Relaxed structures: P63/mmc Mg(10-10) on P63/mmc VP(10-10)

6 cells of Mg(10-10) on 5 of VP(10-10), with [1-210] along [0001]; the film is strained by −0.1% and −1.4% in the plane and +0.6% along its normal. The learned potential PET-MAD placed the film on the substrate, for up to three pairs of terminations. DFT then relaxed up to 6 Å on each side of the interface, with the rest of the substrate held and the rest of the film rigid, and the same atoms of each slab alone.

The interface (Mg60P50V50), relaxed in r2SCAN+rVV10:
160
Lattice="0 6.1953 0 -15.6864 0 0 0 0 40.32" pbc="T T F"
P -14.121 1.548 7.163
P -10.984 1.548 7.163
P -7.847 1.548 7.163
P -4.709 1.548 7.163
P -1.572 1.548 7.163
V -12.554 0.105 8.229
V -9.416 0.105 8.229
V -6.279 0.105 8.229
V -3.142 0.105 8.229
V -0.005 0.105 8.229
V -12.553 2.99 8.23
V -9.415 2.99 8.23
V -6.278 2.99 8.23
V -3.141 2.99 8.23
V -0.004 2.99 8.23
P -14.12 4.646 8.911
P -10.982 4.646 8.911
P -7.845 4.646 8.911
P -4.708 4.646 8.911
P -1.571 4.646 8.911
P -12.549 1.548 9.994
P -9.412 1.548 9.994
P -6.274 1.548 9.994
P -3.137 1.548 9.994
P 0 1.548 9.994
V -14.119 3.119 10.827
V -10.982 3.119 10.827
V -7.845 3.119 10.827
V -4.707 3.119 10.827
V -1.57 3.119 10.827
V -14.12 6.171 10.826
V -10.982 6.171 10.826
V -7.845 6.171 10.826
V -4.708 6.171 10.826
V -1.571 6.171 10.826
P -12.55 4.646 11.729
P -9.412 4.646 11.729
P -6.275 4.646 11.729
P -3.138 4.646 11.729
P -0.001 4.646 11.729
P -14.118 1.549 12.622
P -10.98 1.549 12.622
P -7.843 1.549 12.622
P -4.706 1.549 12.622
P -1.569 1.549 12.622
V -12.549 0 13.528
V -9.412 0 13.528
V -6.274 0 13.528
V -3.137 0 13.528
V 0 0 13.528
V -12.549 3.098 13.528
V -9.412 3.098 13.528
V -6.274 3.098 13.528
V -3.137 3.098 13.528
V 0 3.098 13.528
P -14.118 4.646 14.433
P -10.98 4.646 14.433
P -7.843 4.646 14.433
P -4.706 4.646 14.433
P -1.569 4.646 14.433
P -12.548 1.548 15.327
P -6.275 1.55 15.328
P -3.141 1.548 15.329
P -9.402 1.551 15.327
P 0 1.55 15.326
V -14.12 0.014 16.24
V -10.97 0.011 16.22
V -4.714 0.018 16.239
V -1.566 0.014 16.238
V -14.119 3.086 16.24
V -10.973 3.084 16.249
V -1.57 3.088 16.248
V -7.836 0.018 16.25
V -7.836 3.088 16.255
V -4.71 3.088 16.258
P -12.544 4.66 17.077
P -9.406 4.657 17.106
P -6.274 4.668 17.124
P -3.139 4.672 17.093
P 0 4.661 17.111
P -10.963 1.516 18.049
P -14.088 1.547 18.096
P -4.71 1.531 18.102
P -1.581 1.527 18.087
P -7.853 1.558 18.118
V -6.27 3.136 18.817
V -0.013 3.119 18.789
V -12.459 3.171 18.792
V -9.453 3.167 18.837
V -3.16 3.154 18.779
V -12.597 6.107 18.871
V -9.341 6.13 18.882
V -3.14 6.145 18.908
V -15.676 6.155 18.908
V -6.287 6.165 18.938
P -14.15 4.538 19.874
P -7.817 4.601 19.93
P -4.712 4.598 19.944
P -1.547 4.581 19.896
P -10.954 4.7 20.054
Mg -10.989 1.369 20.613
Mg -1.722 1.805 20.776
Mg -13.897 1.94 20.833
Mg -4.732 1.818 20.928
Mg -7.867 2.028 21.043
Mg -3.047 5.315 21.789
Mg -12.817 5.403 21.796
Mg -9.201 5.602 21.897
Mg -6.185 5.201 22.003
Mg -0.07 3.989 22.156
Mg -10.789 3.304 22.621
Mg -15.644 0.7 22.744
Mg -7.836 0.895 24.138
Mg -12.967 1.04 24.11
Mg -2.676 0.951 24.109
Mg -7.955 3.938 24.176
Mg -13.232 4.017 24.327
Mg -2.587 3.961 24.31
Mg -5.274 2.471 25.007
Mg -10.51 5.5 24.996
Mg -5.239 5.551 25.067
Mg -0.034 2.422 25.204
Mg -10.461 2.376 25.348
Mg -0.053 5.521 25.284
Mg -13.104 2.441 27.026
Mg -7.875 2.441 27.026
Mg -2.646 2.441 27.026
Mg -13.104 5.539 27.026
Mg -7.875 5.539 27.026
Mg -2.646 5.539 27.026
Mg -10.489 0.891 27.956
Mg -5.261 0.891 27.956
Mg -0.032 0.891 27.956
Mg -10.489 3.989 27.956
Mg -5.261 3.989 27.956
Mg -0.032 3.989 27.956
Mg -13.1 0.892 29.795
Mg -7.872 0.892 29.795
Mg -2.643 0.892 29.795
Mg -13.1 3.99 29.795
Mg -7.872 3.99 29.795
Mg -2.643 3.99 29.795
Mg -10.487 2.44 30.677
Mg -5.258 2.44 30.677
Mg -0.029 2.44 30.677
Mg -10.487 5.538 30.677
Mg -5.258 5.538 30.677
Mg -0.029 5.538 30.677
Mg -13.099 2.437 32.589
Mg -7.87 2.437 32.589
Mg -2.641 2.437 32.589
Mg -13.099 5.534 32.589
Mg -7.87 5.534 32.589
Mg -2.641 5.534 32.589
Mg -10.484 0.889 33.38
Mg -5.255 0.889 33.38
Mg -0.026 0.889 33.38
Mg -10.484 3.986 33.38
Mg -5.255 3.986 33.38
Mg -0.026 3.986 33.38

The strained slab of P63/mmc Mg(10-10) alone (Mg60), relaxed in r2SCAN+rVV10:
60
Lattice="0 6.1953 0 -15.6864 0 0 0 0 25.6" pbc="T T F"
Mg -13.095 2.466 6.845
Mg -7.866 2.466 6.845
Mg -2.637 2.466 6.845
Mg -13.095 5.564 6.845
Mg -7.866 5.564 6.845
Mg -2.637 5.564 6.845
Mg -10.481 0.917 7.661
Mg -5.252 0.917 7.661
Mg -0.024 0.917 7.661
Mg -10.481 4.015 7.661
Mg -5.252 4.015 7.661
Mg -0.024 4.015 7.661
Mg -13.098 0.918 9.589
Mg -7.869 0.918 9.589
Mg -2.64 0.918 9.589
Mg -13.098 4.016 9.589
Mg -7.869 4.016 9.589
Mg -2.64 4.016 9.589
Mg -10.484 2.466 10.47
Mg -5.255 2.466 10.47
Mg -0.026 2.466 10.47
Mg -10.484 5.564 10.47
Mg -5.255 5.564 10.47
Mg -0.026 5.564 10.47
Mg -13.101 2.467 12.334
Mg -7.872 2.467 12.334
Mg -2.643 2.467 12.334
Mg -13.101 5.565 12.334
Mg -7.872 5.565 12.334
Mg -2.643 5.565 12.334
Mg -10.486 0.917 13.264
Mg -5.257 0.917 13.264
Mg -0.029 0.917 13.264
Mg -10.486 4.015 13.264
Mg -5.257 4.015 13.264
Mg -0.029 4.015 13.264
Mg -13.097 0.918 15.103
Mg -7.868 0.918 15.103
Mg -2.639 0.918 15.103
Mg -13.097 4.016 15.103
Mg -7.868 4.016 15.103
Mg -2.639 4.016 15.103
Mg -10.483 2.467 15.985
Mg -5.255 2.467 15.985
Mg -0.026 2.467 15.985
Mg -10.483 5.564 15.985
Mg -5.255 5.564 15.985
Mg -0.026 5.564 15.985
Mg -13.095 2.463 17.898
Mg -7.867 2.463 17.898
Mg -2.638 2.463 17.898
Mg -13.095 5.561 17.898
Mg -7.867 5.561 17.898
Mg -2.638 5.561 17.898
Mg -10.48 0.915 18.689
Mg -5.252 0.915 18.689
Mg -0.023 0.915 18.689
Mg -10.48 4.013 18.689
Mg -5.252 4.013 18.689
Mg -0.023 4.013 18.689
